Relaxed structures from a DFT study of one NH3 molecule in borophosphosilicate glass with three B and two P to 14 Si (modelled as Si28B6P4O75)

They can include metastable forms, forms that only their symmetry keeps from distorting, and reference structures, such as a clean host or a free molecule. Many lattices were held, and may come from another functional. Learned potentials proposed many of the starting structures, and made any amorphous part.

A cell of the film with one added NH3 (6 B, 3 H, 1 N, 75 O, 4 P and 28 Si atoms), relaxed in r2SCAN+rVV10:
117
Lattice="11.787 -0.1262 0.1582 -0.1263 11.8653 0.0899 0.1592 0.0905 11.5547" pbc="T T T"
Si 10.923 9.632 0.257
Si 3.941 11.722 0.253
Si 5.144 2.738 0.538
O 9.697 10.637 0.53
O 4.934 1.157 0.565
O 8.308 0.909 0.766
O 1.599 3.521 0.961
O 8.445 3.255 1.189
Si 5.635 7.345 1.226
O 4.883 5.914 1.526
O 4.639 8.551 1.549
B 8.598 1.941 1.607
O 11.276 8.812 1.589
O 3.838 10.772 1.551
O 0.085 0.168 1.855
O 5.395 3.498 1.987
O 7.023 7.536 1.995
B 4.197 9.652 2.226
O 3.013 1.984 2.407
P 2.261 3.226 2.366
O 3.173 4.54 2.554
P 4.754 4.798 2.608
B 8.11 7.305 2.771
O 8.962 1.725 2.887
B 11.518 8.795 2.908
O 8.561 6.042 2.967
O 1.059 3.377 3.31
O 0.093 7.75 3.323
O 8.775 8.37 3.358
O 8.341 10.991 3.533
P 11.7 11.472 3.491
O 4.067 9.629 3.596
O 10.455 4.342 3.681
O 11.45 9.929 3.722
O 5.299 5.179 3.898
Si 9.097 0.528 3.958
O 1.211 11.868 4.147
Si 9.317 5.372 4.229
O 6.53 9.142 4.249
Si 8.085 9.55 4.231
O 10.692 0.273 4.27
Si 0.072 4.207 4.294
H 4.213 2.688 4.599
O 0.749 5.625 4.712
Si 5.079 9.477 4.845
Si 11.703 6.903 4.918
N 3.551 3.302 5.072
O 10.144 6.482 5.099
H 4.067 4.165 5.237
O 8.218 4.654 5.156
O 8.37 1.015 5.285
O 11.494 3.183 5.739
O 5.24 10.832 5.691
Si 1.649 11.889 5.723
O 3.302 0.527 5.751
O 8.632 9.684 5.751
O 0.385 8.009 5.928
O 4.603 8.35 5.885
H 3.387 2.879 5.977
O 5.849 1.42 6.141
O 1.477 10.404 6.315
Si 4.766 0.241 6.373
O 0.806 1.053 6.379
Si 7.432 1.409 6.53
Si 7.776 4.419 6.692
Si 0.4 2.548 6.815
O 6.257 4.935 6.94
O 7.856 2.858 7.049
O 8.613 7.696 7.037
Si 1.141 8.973 6.975
B 8.58 9.05 6.968
O 1.724 3.369 7.219
O 2.502 8.245 7.422
Si 4.104 8.168 7.413
O 7.662 0.311 7.681
O 8.806 5.194 7.657
O 4.587 6.737 7.916
Si 5.211 5.276 8.113
O 8.497 9.753 8.131
O 4.501 11.86 8.053
O 3.993 4.214 8.164
Si 9.01 6.671 8.238
O 11.218 2.316 8.263
O 0.183 9.144 8.266
Si 2.401 4.127 8.437
O 4.697 9.286 8.438
O 10.131 11.765 8.41
O 1.748 5.612 8.64
Si 8.588 11.292 8.605
O 10.528 6.855 8.738
Si 4.177 10.67 9.103
O 0.886 0.608 9.247
Si 11.149 0.973 9.167
O 2.566 10.58 9.302
O 5.974 5.276 9.541
O 8.027 6.948 9.492
Si 11.452 7.928 9.512
O 2.103 3.32 9.827
B 1.673 6.207 9.878
O 0.922 7.314 10.069
O 8.907 3.531 10.181
O 8.213 11.435 10.175
Si 1.616 11.482 10.272
Si 6.934 6.235 10.408
O 10.447 1.093 10.617
O 4.815 11.02 10.557
O 10.606 8.671 10.665
O 2.354 5.649 10.949
O 0.637 10.529 11.1
O 2.755 0.398 11.191
O 6.669 3.014 11.23
Si 2.587 4.053 11.184
O 6.103 7.368 11.199
Si 9.306 0.129 11.262
P 8.041 3.761 11.323
O 4.135 3.674 11.393
O 7.64 5.269 11.552

A cell of the film with one added NH3 (6 B, 3 H, 1 N, 75 O, 4 P and 28 Si atoms), relaxed in r2SCAN+rVV10:
117
Lattice="11.787 -0.1262 0.1582 -0.1263 11.8653 0.0899 0.1592 0.0905 11.5547" pbc="T T T"
Si 3.931 11.623 0.219
Si 5.139 2.628 0.505
O 9.662 10.533 0.476
O 4.891 1.059 0.585
O 8.273 0.802 0.732
O 8.408 3.16 1.074
O 1.629 3.528 1.124
Si 5.645 7.181 1.181
B 8.566 1.865 1.534
O 4.64 8.382 1.514
O 3.855 10.609 1.469
O 4.917 5.757 1.598
O 11.242 8.735 1.557
O 0.077 0.121 1.816
O 7.037 7.394 1.94
O 5.468 3.335 1.967
B 4.177 9.489 2.164
O 3.008 1.856 2.497
P 2.321 3.132 2.478
P 4.889 4.616 2.649
B 8.116 7.215 2.743
O 8.944 1.686 2.819
O 3.308 4.366 2.789
B 11.506 8.749 2.869
O 8.625 5.974 2.956
O 0.126 7.721 3.294
O 8.718 8.305 3.344
O 1.206 3.314 3.532
O 3.986 9.467 3.532
O 8.358 10.939 3.454
P 11.673 11.428 3.452
O 10.565 4.322 3.687
O 11.407 9.886 3.676
Si 9.075 0.487 3.89
O 5.523 4.947 3.915
O 1.179 11.807 4.122
O 10.669 0.247 4.22
Si 9.387 5.328 4.227
O 6.464 9.211 4.159
Si 8.04 9.522 4.171
Si 0.138 4.219 4.37
O 0.834 5.65 4.735
Si 5.005 9.445 4.789
Si 11.749 6.916 4.908
O 10.203 6.456 5.093
O 8.321 0.952 5.208
O 8.326 4.572 5.153
H 4.493 5.535 5.37
Si 1.744 0.045 5.603
O 5.012 10.825 5.606
O 3.221 0.694 5.697
O 8.562 9.644 5.699
O 11.544 3.282 5.862
H 3.752 4.199 5.898
O 0.435 8.056 5.885
O 4.669 8.281 5.858
O 5.825 1.4 6.075
N 3.94 5.17 6.155
H 3.035 5.647 6.185
Si 4.672 0.287 6.299
O 0.695 1.024 6.315
O 1.562 10.431 6.333
Si 7.408 1.351 6.473
Si 7.815 4.342 6.677
O 6.297 4.836 6.843
Si 0.428 2.515 6.862
B 8.549 9 6.911
O 7.896 2.77 7.014
O 8.545 7.644 6.975
Si 1.203 8.985 6.961
O 1.854 3.177 7.254
O 2.555 8.214 7.367
Si 4.168 8.159 7.406
O 7.617 0.217 7.599
O 8.819 5.143 7.649
O 4.525 0.039 7.891
Si 5.081 5.204 7.879
O 4.658 6.785 8.03
O 8.552 9.706 8.076
Si 8.977 6.641 8.192
O 0.237 9.12 8.249
O 11.276 2.308 8.328
O 4.744 9.35 8.345
O 4.017 4.063 8.437
O 10.1 11.791 8.354
Si 2.425 3.934 8.548
Si 8.577 11.253 8.54
O 1.725 5.419 8.649
O 10.515 6.858 8.625
Si 4.168 10.692 9.032
O 0.871 0.512 9.217
Si 11.144 0.927 9.168
O 6.007 5.183 9.307
O 2.569 10.513 9.28
Si 11.46 7.871 9.443
O 8.022 6.922 9.464
B 1.636 6.077 9.855
O 2.031 3.181 9.953
O 0.913 7.211 9.979
O 8.859 3.31 10.064
O 8.202 11.381 10.111
Si 6.879 6.108 10.252
Si 1.602 11.394 10.252
O 4.827 11.028 10.478
O 10.455 0.998 10.625
O 10.613 8.582 10.615
O 2.276 5.553 10.972
O 6.614 2.883 11.135
O 0.623 10.441 11.078
Si 9.282 0.04 11.221
O 2.733 0.298 11.189
P 8 3.622 11.191
O 6.038 7.167 11.15
Si 2.549 3.978 11.266
O 7.62 5.128 11.383
O 4.097 3.608 11.48
Si 11.06 9.633 11.768
